Relaxed point defects in GeSn3O8 (C2/c)

Each is one defect in a periodic cell, named by the atoms that it adds and removes. Nearby atoms may have rearranged, and its site needn't be the most stable one. Unless it was free, the lattice is the bulk crystal's, which may come from another functional.

O in place of one Sn atom (Ge8O65Sn23, charge +3, atomic moments summing to 0.8 μB), loosely relaxed in r2SCAN:
96
Lattice="-0.2026 0 10.231 9.1621 0 5.1262 0 11.262 0" pbc="T T T"
Sn -0.005 9.479 1.179
O 2.107 6.807 1.928
O 1.286 4.599 1.961
O 1.023 2.261 2.108
O 1.27 10.653 2.173
O 1.324 7.768 2.376
O 3.063 6.333 2.903
O 3.599 9.1 2.876
O 3.521 3.414 2.999
O 3.401 0.718 3.065
Ge 4.55 1.976 3.849
Sn 6.763 10.354 3.805
Sn 2.127 4.603 3.867
Sn 4.586 7.564 3.86
Sn 2.336 10.307 3.894
O 5.673 0.705 4.62
O 1.038 6.297 4.616
O 1.183 0.553 4.736
O 5.609 3.385 4.701
O 5.819 6.222 4.73
O 0.966 8.966 4.716
O 0.884 3.391 4.817
O 5.581 9.074 4.831
O 3.495 2.256 5.406
O 8.043 2.236 5.498
O 3.27 5.132 5.459
O 3.46 7.902 5.546
O 8.21 7.853 5.451
O 7.868 10.736 5.47
O 8.07 4.977 5.581
O 3.367 10.576 5.636
Ge 9.04 3.571 6.327
Sn 2.282 0.99 6.415
Sn 6.689 0.963 6.371
Sn 4.511 3.803 6.393
Sn 2.092 6.612 6.38
Sn 6.939 6.614 6.42
Ge 4.509 9.316 6.398
O 1.017 4.929 7.132
O 0.916 2.273 7.231
O 5.589 7.907 7.24
O 5.666 10.555 7.17
O 5.802 5.092 7.279
O 1.131 10.729 7.293
O 5.495 2.235 7.373
O 0.834 7.857 7.355
O 8.083 3.397 7.946
O 7.852 0.532 8.01
O 3.467 9.042 7.968
O 3.416 3.406 8.102
O 3.101 6.231 8.142
O 8.181 8.941 8.051
O 3.305 0.72 8.167
O 8.023 6.309 8.163
Sn -0.176 1.808 8.907
Ge 4.457 1.964 8.941
Sn 1.997 4.629 8.909
Sn 4.487 7.494 8.911
Sn 2.243 10.324 8.944
Sn 6.718 10.283 8.896
Sn 9.065 1.829 8.967
Sn 6.859 4.638 8.971
Ge 9.008 7.575 9.103
O 5.607 0.693 9.696
O 0.821 6.254 9.703
O 5.498 3.366 9.803
O 5.669 6.154 9.846
O 0.956 8.933 9.793
O 1.065 0.521 9.873
O 0.794 3.366 9.902
O 5.486 9.049 9.908
O 3.414 2.202 10.523
O 7.96 2.276 10.645
O 7.971 7.868 10.578
O 7.787 10.713 10.574
O 7.867 4.934 10.729
O 3.106 5.053 10.655
O 3.417 7.9 10.699
O 3.266 10.545 10.707
Sn 6.619 0.966 11.448
Sn 2.208 0.942 11.526
Sn 4.432 3.723 11.524
Ge 9.008 3.661 11.522
Sn 6.77 6.554 11.537
Ge 4.437 9.356 11.497
Sn 9.023 9.458 11.535
O 5.359 7.846 12.291
O 5.562 10.572 12.268
O 5.601 5.089 12.436
O 5.401 2.198 12.507
O 7.714 0.555 13.126
O 7.982 3.424 13.092
O 7.916 9.029 13.239
O 7.791 6.352 13.291
Ge 8.934 7.631 14.031
Sn 6.744 4.671 14.089

Ge in place of one O atom (Ge9O63Sn24, charge +2), loosely relaxed in r2SCAN:
96
Lattice="-0.2026 0 10.231 9.1621 0 5.1262 0 11.262 0" pbc="T T T"
Sn 2.347 0.936 1.313
O 0.979 2.258 2.095
O 1.24 10.668 2.191
O 0.984 7.794 2.258
Ge 0.241 4.887 2.631
O 3.552 9.046 2.81
O 3.29 6.218 2.909
O 3.496 3.354 3.033
O 3.421 0.699 3.055
Sn 4.549 7.527 3.815
Sn 6.774 10.292 3.796
Sn -0.029 1.84 3.864
Ge 4.565 1.939 3.852
Ge 0.014 7.702 3.904
Sn 2.372 10.319 3.863
Sn 2.306 4.691 3.978
O 5.704 0.68 4.61
O 1.225 0.556 4.74
O 5.588 3.357 4.675
O 5.752 6.177 4.661
O 1.111 6.439 4.72
O 1.004 9.072 4.724
O 5.553 9.056 4.802
O 0.985 3.385 4.905
O 3.544 2.215 5.438
O 8.069 2.176 5.413
O 7.837 4.884 5.438
O 8.141 7.811 5.436
O 3.476 7.918 5.548
O 7.87 10.675 5.488
O 3.325 5.125 5.618
O 3.395 10.581 5.615
Ge 9.091 3.564 5.972
Sn 6.857 6.544 6.322
Sn 6.723 0.924 6.36
Sn 2.314 0.953 6.418
Ge -0.116 3.68 6.398
Sn 4.568 3.746 6.423
Sn 2.126 6.67 6.446
Ge 4.527 9.314 6.373
Sn 9.13 9.396 6.398
O 0.951 2.241 7.198
O 1.034 4.963 7.172
O 5.613 7.884 7.207
O 5.673 10.554 7.174
O 5.81 5.071 7.338
O 1.145 10.724 7.327
O 5.565 2.226 7.416
O 0.868 7.885 7.426
O 3.489 9.055 7.946
O 7.843 0.599 8.04
O 3.445 3.381 8.118
O 3.202 6.24 8.135
O 8.139 6.224 8.104
O 8.068 8.974 8.119
O 3.318 0.688 8.179
O 8.128 3.556 8.228
Sn -0.141 1.716 8.808
Sn 2.069 4.681 8.896
Sn 4.536 7.548 8.901
Sn 6.726 10.328 8.921
Ge 4.424 1.935 8.968
Sn 2.247 10.27 8.992
Sn 6.701 4.63 9.125
O 5.593 0.697 9.717
O 0.875 3.296 9.724
O 0.934 6.285 9.802
O 5.758 6.265 9.842
O 0.911 8.94 9.85
O 1.067 0.496 9.857
O 5.421 3.335 9.878
O 5.498 9.086 9.914
O 3.371 2.185 10.545
O 8.059 7.895 10.529
O 3.446 7.952 10.591
O 7.793 10.736 10.604
O 7.979 2.279 10.651
O 2.96 5.001 10.725
O 7.904 4.974 10.747
O 3.275 10.571 10.729
Sn 2.127 6.766 11.417
Sn 6.61 0.994 11.456
Sn 6.843 6.654 11.547
Ge 4.454 9.348 11.49
Sn 4.316 3.742 11.55
Sn 9.032 9.459 11.555
O 5.622 5.091 12.304
O 5.467 7.929 12.346
O 5.55 10.596 12.279
O 5.395 2.23 12.507
O 7.704 0.503 13.109
O 7.997 3.381 13.059
O 7.939 8.997 13.245
O 7.837 6.327 13.284
Sn 6.669 4.63 13.953
Ge 8.973 7.578 14.093

Ge in place of one O atom (Ge9O63Sn24, charge +4), loosely relaxed in r2SCAN:
96
Lattice="-0.2026 0 10.231 9.1621 0 5.1262 0 11.262 0" pbc="T T T"
Sn -0.012 9.428 1.291
Ge 0.124 5.983 1.375
O 1.051 2.27 2.158
O 0.996 7.668 2.18
O 1.274 10.671 2.178
O 3.521 9.002 2.795
O 3.491 3.378 2.982
O 3.334 6.147 3.014
O 3.426 0.695 3.063
Sn 4.565 7.552 3.849
Sn 6.78 10.316 3.814
Sn -0.072 1.813 3.881
Ge 4.566 1.945 3.853
Sn 2.246 4.635 3.94
Ge -0.034 7.637 3.912
Sn 2.355 10.318 3.866
O 5.689 0.673 4.622
O 1.096 6.31 4.595
O 5.606 3.369 4.702
O 5.771 6.155 4.659
O 1.027 8.983 4.706
O 1.205 0.546 4.754
O 0.909 3.437 4.796
O 5.591 9.024 4.854
O 3.499 2.222 5.404
O 8.047 2.135 5.483
O 7.832 10.613 5.524
O 3.278 5.084 5.591
O 8.255 7.516 5.599
O 3.501 7.874 5.587
O 3.377 10.582 5.606
O 7.951 4.876 5.659
Sn 6.681 0.899 6.386
Sn 2.297 0.957 6.438
Ge 9.038 3.367 6.358
Ge -0.116 3.688 6.399
Sn 4.507 3.718 6.426
Sn 2.109 6.607 6.413
Sn 6.587 6.62 6.392
Sn -0.12 9.443 6.416
Ge 4.47 9.352 6.411
O 0.952 2.283 7.223
O 1.016 4.955 7.209
O 5.634 10.567 7.207
O 5.727 5.064 7.338
O 5.575 8.006 7.295
O 1.14 10.711 7.326
O 5.515 2.203 7.397
O 0.866 7.852 7.391
O 7.86 0.541 8.029
O 8.101 3.387 7.972
O 8.051 6.29 8.004
O 3.452 9.057 7.971
O 3.415 3.361 8.132
O 8.111 8.969 8.12
O 3.312 0.694 8.191
O 3.145 6.236 8.155
Sn -0.139 1.794 8.883
Sn 2.063 4.63 8.947
Sn 4.506 7.52 8.929
Sn 6.721 10.314 8.932
Ge 4.458 1.938 8.97
Sn 6.858 4.618 9.006
Sn 2.238 10.295 9.002
O 5.623 0.7 9.738
O 5.504 3.36 9.816
O 5.796 6.232 9.798
O 0.825 8.969 9.824
O 1.076 0.534 9.884
O 0.785 3.395 9.949
O 0.948 6.315 9.895
O 5.517 9.064 9.932
O 3.407 2.221 10.535
O 3.393 8.075 10.529
O 8.072 7.846 10.55
O 7.803 10.72 10.616
O 7.991 2.291 10.67
O 3.102 5.041 10.69
O 7.924 4.96 10.718
O 3.3 10.598 10.728
Sn 2.212 0.947 11.538
Sn 6.642 0.983 11.483
Sn 4.423 3.736 11.519
Sn 6.831 6.598 11.542
Sn 2.417 6.757 11.512
Ge 4.481 9.377 11.484
O 5.393 7.856 12.308
O 5.565 10.585 12.305
O 5.675 5.07 12.365
O 5.411 2.218 12.524
O 8.014 3.402 13.097
O 7.732 0.53 13.155
O 7.848 6.308 13.326
O 7.901 8.958 13.251
Sn 6.732 4.623 14.036
Ge 8.983 7.602 14.043

Ge in place of one O atom (Ge9O63Sn24, charge +6), loosely relaxed in r2SCAN:
96
Lattice="-0.2026 0 10.231 9.1621 0 5.1262 0 11.262 0" pbc="T T T"
O 1.011 7.498 2.147
O 1.056 2.283 2.152
O 1.302 10.682 2.182
O 3.491 8.968 2.782
O 3.509 3.363 2.992
O 3.425 0.697 3.059
O 3.34 6.103 3.059
Ge 4.57 1.943 3.846
Sn 6.732 10.33 3.786
Sn -0.067 1.798 3.884
Sn 4.562 7.55 3.851
Ge 0.01 7.602 3.927
Sn 2.379 10.324 3.864
Sn 2.345 4.581 4.066
O 5.648 0.662 4.623
O 5.797 6.135 4.64
O 1.132 6.275 4.621
O 5.629 3.378 4.72
O 1.073 8.953 4.688
O 1.204 0.529 4.758
O 0.921 3.43 4.807
O 5.574 9.021 4.855
O 7.987 2.102 5.424
O 3.493 2.243 5.397
O 8.088 7.636 5.531
O 7.787 10.637 5.481
O 3.552 7.828 5.634
O 3.365 10.578 5.615
O 8.129 4.871 5.715
O 3.343 5.104 5.686
Ge 8.983 3.253 6.321
Ge 9.084 6.333 6.309
Sn 6.643 0.878 6.38
Sn 2.297 0.963 6.437
Ge -0.106 3.694 6.403
Sn 6.425 6.646 6.412
Ge 4.451 9.364 6.422
Sn -0.102 9.476 6.359
Sn 9.128 9.56 6.407
Sn 4.534 3.678 6.457
Sn 2.11 6.61 6.462
O 0.963 2.292 7.225
O 1.024 4.957 7.241
O 5.62 10.567 7.216
O 5.761 5.03 7.344
O 1.12 10.73 7.333
O 5.54 2.192 7.422
O 0.867 7.89 7.392
O 5.594 8.073 7.368
O 8.113 6.267 7.928
O 7.884 0.518 7.989
O 8.151 3.404 7.962
O 3.43 9.05 7.971
O 3.432 3.344 8.148
O 8.176 8.949 8.098
O 3.304 0.692 8.191
O 3.103 6.242 8.234
Sn -0.138 1.758 8.85
Sn 6.728 10.294 8.92
Ge 4.46 1.918 8.983
Sn 2.072 4.578 8.973
Sn 6.875 4.585 9.021
Sn 4.488 7.529 8.957
Sn 2.23 10.297 8.996
O 5.628 0.684 9.726
O 5.518 3.344 9.824
O 5.817 6.231 9.769
O 0.761 8.963 9.828
O 1.045 0.507 9.906
O 5.523 9.056 9.942
O 0.79 3.355 9.977
O 0.956 6.279 10.069
O 3.417 2.226 10.538
O 8.089 7.844 10.529
O 3.346 8.12 10.507
O 7.811 10.737 10.579
O 7.994 2.305 10.659
O 3.085 5.002 10.74
O 7.947 4.976 10.712
O 3.292 10.609 10.716
Sn 2.23 0.961 11.528
Sn 6.639 0.991 11.459
Sn 4.454 3.723 11.528
Sn 6.833 6.606 11.525
Sn 2.528 6.75 11.543
Ge 4.468 9.389 11.47
O 5.347 7.824 12.282
O 5.538 10.595 12.284
O 5.696 5.074 12.361
O 5.429 2.218 12.534
O 7.708 0.525 13.131
O 8.033 3.405 13.103
O 7.848 8.995 13.163
O 7.868 6.326 13.333
Sn 6.749 4.611 14.026
Ge 8.907 7.713 13.959

Ge in place of one O atom (Ge9O63Sn24, charge +3, atomic moments summing to 0.9 μB), loosely relaxed in r2SCAN:
96
Lattice="-0.2026 0 10.231 9.1621 0 5.1262 0 11.262 0" pbc="T T T"
O 0.958 2.28 2.07
O 1.236 10.685 2.188
O 0.975 7.791 2.262
Ge 0.21 4.979 2.735
O 3.55 9.033 2.813
O 3.29 6.196 2.918
O 3.416 0.705 3.047
O 3.486 3.334 3.001
Ge 4.575 1.934 3.843
Sn 4.564 7.518 3.82
Sn 6.772 10.285 3.79
Sn -0.048 1.828 3.852
Ge 0.007 7.735 3.909
Sn 2.376 10.319 3.854
Sn 2.407 4.671 4
O 5.688 0.669 4.604
O 1.234 0.578 4.722
O 5.591 3.369 4.675
O 5.791 6.164 4.675
O 1.1 6.39 4.663
O 1.017 9.066 4.738
O 0.937 3.473 4.792
O 5.555 9.045 4.81
O 8.045 2.145 5.393
O 3.525 2.245 5.415
O 8.147 7.806 5.443
O 7.919 4.857 5.541
O 3.474 7.902 5.541
O 7.858 10.664 5.484
O 3.355 5.138 5.648
O 3.392 10.578 5.609
Ge 9.086 3.454 6.044
Sn 6.858 6.567 6.345
Sn 2.327 0.95 6.407
Sn 6.702 0.901 6.351
Ge -0.121 3.698 6.38
Sn 4.579 3.737 6.438
Sn 2.113 6.669 6.439
Ge 4.519 9.308 6.375
Sn 9.131 9.404 6.394
O 0.96 2.268 7.154
O 1.039 4.959 7.154
O 5.606 7.89 7.22
O 5.66 10.551 7.179
O 5.805 5.082 7.338
O 1.138 10.741 7.323
O 5.562 2.216 7.416
O 0.862 7.883 7.416
O 3.479 9.049 7.941
O 7.832 0.604 8.029
O 3.447 3.384 8.128
O 8.119 3.589 8.134
O 3.186 6.24 8.135
O 8.095 6.266 8.146
O 8.073 8.995 8.122
O 3.312 0.69 8.175
Sn -0.124 1.724 8.783
Sn 2.061 4.681 8.904
Sn 4.521 7.541 8.908
Sn 6.711 10.327 8.925
Ge 4.418 1.93 8.971
Sn 2.243 10.267 8.983
Sn 6.675 4.633 9.116
O 5.59 0.696 9.719
O 0.86 3.305 9.761
O 0.934 6.284 9.802
O 0.909 8.942 9.846
O 1.068 0.504 9.85
O 5.435 3.318 9.879
O 5.731 6.25 9.866
O 5.495 9.075 9.919
O 3.375 2.194 10.545
O 8.066 7.889 10.54
O 7.985 2.3 10.627
O 3.439 7.95 10.6
O 7.801 10.747 10.593
O 2.962 5 10.733
O 7.9 4.976 10.72
O 3.274 10.565 10.723
Sn 2.119 6.761 11.418
Sn 2.165 0.927 11.527
Sn 6.612 0.994 11.453
Sn 4.339 3.754 11.544
Ge 4.452 9.34 11.492
Sn 6.842 6.644 11.559
Sn 9.025 9.466 11.562
O 5.649 5.075 12.34
O 5.55 10.59 12.275
O 5.467 7.918 12.354
O 5.398 2.229 12.505
O 7.707 0.507 13.104
O 8.01 3.383 13.052
O 7.936 8.987 13.246
O 7.853 6.31 13.297
Sn 6.723 4.627 13.999
Ge 8.979 7.577 14.097

Ge in place of one O atom (Ge9O63Sn24, charge +5, atomic moments summing to 0.7 μB), loosely relaxed in r2SCAN:
96
Lattice="-0.2026 0 10.231 9.1621 0 5.1262 0 11.262 0" pbc="T T T"
Ge 0.036 6.162 1.266
Sn -0.016 9.479 1.289
O 1 7.61 2.147
O 1.05 2.279 2.151
O 1.283 10.679 2.182
O 3.509 8.986 2.792
O 3.501 3.369 2.988
O 3.34 6.126 3.039
O 3.426 0.696 3.061
Sn 6.765 10.316 3.803
Sn -0.069 1.806 3.881
Ge 4.571 1.941 3.851
Ge -0.019 7.623 3.921
Sn 4.568 7.552 3.853
Sn 2.366 10.32 3.866
Sn 2.296 4.61 4.002
O 5.672 0.663 4.622
O 1.115 6.298 4.6
O 5.62 3.371 4.709
O 5.784 6.144 4.655
O 1.043 8.972 4.697
O 1.207 0.541 4.755
O 0.916 3.432 4.802
O 5.59 9.019 4.86
O 3.501 2.229 5.401
O 8.016 2.11 5.453
O 7.812 10.616 5.511
O 3.308 5.092 5.637
O 8.186 7.549 5.576
O 3.521 7.856 5.607
O 3.373 10.58 5.61
O 8.03 4.863 5.682
Ge 9 3.309 6.335
Sn 6.66 0.882 6.384
Sn 2.299 0.96 6.438
Ge -0.113 3.691 6.4
Sn 4.523 3.698 6.438
Sn 2.111 6.608 6.434
Sn 6.515 6.634 6.406
Ge 4.46 9.357 6.418
Sn -0.113 9.46 6.394
O 0.96 2.29 7.226
O 1.018 4.957 7.222
O 5.625 10.565 7.215
O 5.743 5.048 7.341
O 5.578 8.034 7.33
O 1.131 10.722 7.329
O 5.529 2.198 7.409
O 0.869 7.869 7.387
O 7.868 0.534 8.013
O 8.129 3.402 7.967
O 8.081 6.282 7.969
O 3.439 9.054 7.973
O 3.424 3.353 8.138
O 8.137 8.96 8.111
O 3.31 0.694 8.191
O 3.125 6.237 8.192
Sn -0.139 1.777 8.866
Sn 4.494 7.525 8.944
Sn 6.724 10.306 8.929
Ge 4.461 1.929 8.976
Sn 2.065 4.605 8.954
Sn 6.867 4.607 9.014
Sn 2.233 10.299 9
O 5.625 0.694 9.736
O 5.509 3.355 9.819
O 5.805 6.234 9.785
O 0.794 8.974 9.821
O 1.064 0.528 9.893
O 0.937 6.322 9.944
O 5.517 9.061 9.938
O 0.78 3.386 9.963
O 3.409 2.226 10.535
O 8.079 7.847 10.543
O 3.373 8.093 10.525
O 7.807 10.728 10.6
O 7.993 2.297 10.664
O 3.078 5.02 10.715
O 7.935 4.968 10.715
O 3.295 10.602 10.726
Sn 2.22 0.954 11.534
Sn 6.642 0.986 11.475
Sn 4.435 3.73 11.522
Sn 6.831 6.603 11.535
Sn 2.468 6.75 11.532
Ge 4.476 9.383 11.481
O 5.376 7.844 12.301
O 5.556 10.588 12.298
O 5.681 5.073 12.362
O 5.418 2.218 12.528
O 7.724 0.524 13.144
O 8.02 3.401 13.097
O 7.884 8.967 13.217
O 7.854 6.314 13.327
Sn 6.74 4.618 14.029
Ge 8.962 7.642 14.005

Sn in place of one O atom (Ge8O63Sn25, charge +2), loosely relaxed in r2SCAN:
96
Lattice="-0.2026 0 10.231 9.1621 0 5.1262 0 11.262 0" pbc="T T T"
Ge 0.009 3.107 1.265
Sn 0.31 5.456 1.605
O 1.069 2.027 2.238
O 1.303 10.625 2.169
O 0.986 7.852 2.264
O 3.55 9.034 2.797
O 3.479 3.38 2.981
O 3.414 6.201 3.006
O 3.455 0.676 3.074
Sn 6.791 10.33 3.824
Ge 4.56 1.967 3.854
Sn 2.233 4.707 3.894
Sn 4.581 7.587 3.852
Ge -0.027 7.695 3.895
Sn 2.354 10.313 3.872
O 5.692 0.697 4.621
O 1.095 6.38 4.622
O 5.604 3.389 4.691
O 5.702 6.19 4.666
O 1.005 9.037 4.736
O 1.214 0.54 4.774
O 0.896 3.458 4.781
O 5.557 9.088 4.844
O 8.049 2.104 5.435
O 3.511 2.236 5.409
O 8.136 7.82 5.473
O 7.847 10.669 5.52
O 3.243 5.094 5.578
O 7.799 5.121 5.575
O 3.465 7.919 5.575
O 3.377 10.591 5.619
Sn 6.687 6.659 6.332
Sn 6.675 0.906 6.396
Sn 2.322 0.964 6.435
Ge -0.117 3.708 6.396
Sn 4.515 3.77 6.412
Sn 2.1 6.63 6.419
Ge 4.47 9.342 6.412
Sn 9.129 9.423 6.408
O 0.955 2.278 7.168
O 1.014 4.964 7.201
O 5.621 10.566 7.206
O 5.728 5.107 7.341
O 5.565 7.97 7.26
O 1.144 10.723 7.323
O 5.483 2.201 7.377
O 0.853 7.858 7.419
O 7.86 0.502 8.031
O 3.465 9.047 7.98
O 7.978 3.216 8.054
O 3.418 3.373 8.118
O 3.142 6.232 8.14
O 8.066 6.268 8.051
O 8.048 8.97 8.124
O 3.306 0.693 8.2
Sn -0.108 1.769 8.826
Sn 2.051 4.634 8.944
Sn 4.514 7.487 8.914
Sn 6.709 10.311 8.932
Ge 4.445 1.954 8.963
Sn 6.841 4.589 8.994
Sn 2.227 10.266 8.991
Sn 9.053 1.776 9.08
O 5.621 0.708 9.724
O 0.923 3.215 9.847
O 5.478 3.356 9.824
O 5.793 6.217 9.8
O 0.883 8.946 9.834
O 1.076 0.485 9.882
O 0.891 6.263 9.886
O 5.524 9.045 9.918
O 8.067 7.867 10.544
O 3.424 2.188 10.554
O 3.438 8.028 10.554
O 7.797 10.737 10.614
O 7.974 2.29 10.725
O 7.917 4.96 10.705
O 3.103 5.069 10.677
O 3.338 10.564 10.698
Sn 2.259 0.865 11.527
Sn 6.615 0.984 11.485
Sn 4.401 3.756 11.52
Sn 6.833 6.603 11.521
Ge 4.507 9.348 11.48
Sn 2.348 6.827 11.554
Sn 9.032 9.453 11.558
O 5.68 5.072 12.347
O 5.456 7.903 12.325
O 5.569 10.592 12.299
O 5.402 2.23 12.521
O 7.726 0.539 13.14
O 8.03 3.434 13.115
O 7.924 9.01 13.249
O 7.827 6.349 13.292
Sn 6.722 4.679 14.037
Ge 8.948 7.608 14.097

Sn in place of one O atom (Ge8O63Sn25, charge +4), loosely relaxed in r2SCAN:
96
Lattice="-0.2026 0 10.231 9.1621 0 5.1262 0 11.262 0" pbc="T T T"
Sn -0.019 9.413 1.284
Sn 0.266 5.825 1.532
O 1.016 2.213 2.151
O 1.041 7.716 2.22
O 1.278 10.656 2.167
O 3.522 8.985 2.768
O 3.474 3.37 2.976
O 3.367 6.158 3.033
O 3.422 0.689 3.057
Ge 4.554 1.947 3.849
Sn 6.788 10.321 3.815
Sn 2.224 4.648 3.908
Sn 4.588 7.555 3.862
Sn 2.353 10.309 3.855
Ge -0.043 7.676 3.951
O 5.67 0.664 4.61
O 1.084 6.333 4.606
O 1.21 0.545 4.747
O 5.593 3.366 4.696
O 5.787 6.151 4.664
O 1.023 9.004 4.735
O 0.899 3.442 4.786
O 5.583 9.041 4.844
O 8.005 2.065 5.426
O 3.499 2.221 5.404
O 7.815 10.601 5.535
O 3.257 5.083 5.57
O 8.249 7.565 5.581
O 3.497 7.877 5.579
O 3.375 10.578 5.596
O 7.918 4.798 5.665
Ge 8.977 3.237 6.336
Sn 2.305 0.95 6.427
Sn 6.639 0.874 6.383
Ge -0.11 3.697 6.396
Sn 4.495 3.735 6.42
Sn 2.108 6.609 6.416
Sn 6.626 6.619 6.387
Ge 4.465 9.347 6.402
Sn -0.126 9.455 6.445
O 0.964 2.285 7.2
O 1.018 4.956 7.219
O 5.615 10.562 7.216
O 5.724 5.076 7.337
O 5.588 8.004 7.267
O 1.141 10.724 7.335
O 5.504 2.21 7.39
O 0.863 7.851 7.403
O 7.847 0.55 8.02
O 8.08 3.369 7.968
O 3.456 9.054 7.958
O 3.411 3.375 8.137
O 3.168 6.233 8.14
O 7.994 6.317 8.086
O 8.116 8.98 8.132
O 3.31 0.699 8.187
Sn -0.117 1.779 8.846
Sn 4.532 7.518 8.901
Ge -0.177 7.596 8.94
Sn 6.729 10.325 8.933
Sn 9.081 1.804 9.023
Ge 4.45 1.947 8.967
Sn 6.838 4.622 9.014
Sn 2.068 4.653 8.967
Sn 2.248 10.289 9.001
O 5.619 0.708 9.736
O 5.497 3.358 9.822
O 5.771 6.225 9.825
O 0.831 8.981 9.819
O 1.078 0.531 9.878
O 1.003 6.332 9.892
O 5.538 9.067 9.921
O 0.769 3.382 9.955
O 3.392 2.235 10.531
O 3.401 8.141 10.464
O 8.06 7.868 10.578
O 7.812 10.737 10.614
O 7.985 2.298 10.672
O 7.923 4.963 10.718
O 3.112 5.08 10.711
O 3.32 10.621 10.719
Sn 2.214 0.941 11.532
Sn 6.636 0.993 11.48
Sn 4.413 3.744 11.523
Sn 2.522 6.851 11.542
Ge 4.502 9.396 11.464
Sn 6.838 6.592 11.554
O 5.372 7.841 12.286
O 5.576 10.586 12.301
O 5.679 5.064 12.369
O 5.401 2.219 12.521
O 7.736 0.523 13.141
O 8.018 3.391 13.089
O 7.854 6.298 13.339
O 7.892 8.951 13.257
Sn 6.734 4.608 14.035

Sn in place of one O atom (Ge8O63Sn25, charge +6), loosely relaxed in r2SCAN:
96
Lattice="-0.2026 0 10.231 9.1621 0 5.1262 0 11.262 0" pbc="T T T"
O 1.045 2.244 2.149
O 1.071 7.572 2.186
O 1.299 10.671 2.171
O 3.499 8.983 2.78
O 3.498 3.356 2.985
O 3.424 0.693 3.06
O 3.344 6.106 3.066
Ge 4.567 1.936 3.847
Sn 4.555 7.564 3.846
Sn 6.75 10.321 3.793
Sn -0.073 1.798 3.893
Sn 2.36 10.327 3.86
Ge 0.003 7.615 3.964
Sn 2.353 4.576 4.073
O 5.642 0.644 4.619
O 5.774 6.127 4.607
O 1.14 6.281 4.628
O 5.619 3.359 4.707
O 1.077 8.957 4.722
O 1.206 0.536 4.76
O 0.916 3.435 4.801
O 5.586 9.007 4.872
O 7.991 2.017 5.392
O 3.499 2.248 5.4
O 8.076 7.648 5.525
O 7.774 10.6 5.508
O 3.361 10.576 5.606
O 8 4.704 5.661
O 3.347 5.104 5.685
O 3.579 7.817 5.652
Ge 8.958 3.163 6.303
Sn 6.629 0.859 6.378
Sn 2.308 0.967 6.433
Ge -0.108 3.702 6.398
Sn 9.134 6.158 6.365
Sn 6.373 6.718 6.354
Ge 4.444 9.379 6.43
Sn -0.107 9.487 6.385
Sn 9.134 9.517 6.413
Sn 4.555 3.693 6.452
Sn 2.117 6.613 6.465
O 0.98 2.305 7.214
O 1.028 4.96 7.234
O 5.598 10.585 7.233
O 5.766 5.083 7.321
O 1.122 10.747 7.34
O 5.557 2.208 7.418
O 0.873 7.893 7.387
O 5.615 8.118 7.392
O 7.875 0.532 7.992
O 8.167 3.422 7.955
O 3.423 9.052 7.97
O 3.444 3.355 8.144
O 8.054 6.285 8.063
O 8.185 8.96 8.123
O 3.311 0.701 8.189
O 3.145 6.233 8.211
Sn -0.117 1.746 8.823
Sn 6.735 10.304 8.923
Ge 4.468 1.927 8.978
Sn 2.079 4.591 8.962
Sn 6.868 4.622 9.012
Sn 4.497 7.537 8.954
Sn 2.232 10.302 8.998
O 5.631 0.695 9.732
O 5.517 3.362 9.815
O 5.775 6.226 9.808
O 0.763 8.975 9.82
O 1.057 0.514 9.901
O 1.01 6.323 9.925
O 5.53 9.068 9.943
O 0.783 3.359 9.977
O 3.414 2.233 10.531
O 3.347 8.157 10.488
O 8.083 7.858 10.558
O 7.816 10.745 10.583
O 7.996 2.306 10.664
O 7.937 4.978 10.719
O 3.307 10.625 10.711
O 3.034 5.004 10.771
Sn 2.235 0.953 11.528
Sn 6.641 0.994 11.467
Sn 4.442 3.727 11.52
Sn 6.831 6.607 11.538
Ge 4.48 9.408 11.467
Sn 2.577 6.794 11.553
O 5.332 7.825 12.275
O 5.548 10.597 12.295
O 5.681 5.072 12.356
O 5.423 2.221 12.531
O 7.719 0.514 13.128
O 8.035 3.39 13.089
O 7.853 8.978 13.176
O 7.86 6.313 13.34
Sn 6.733 4.584 14.006
Ge 8.932 7.689 13.965
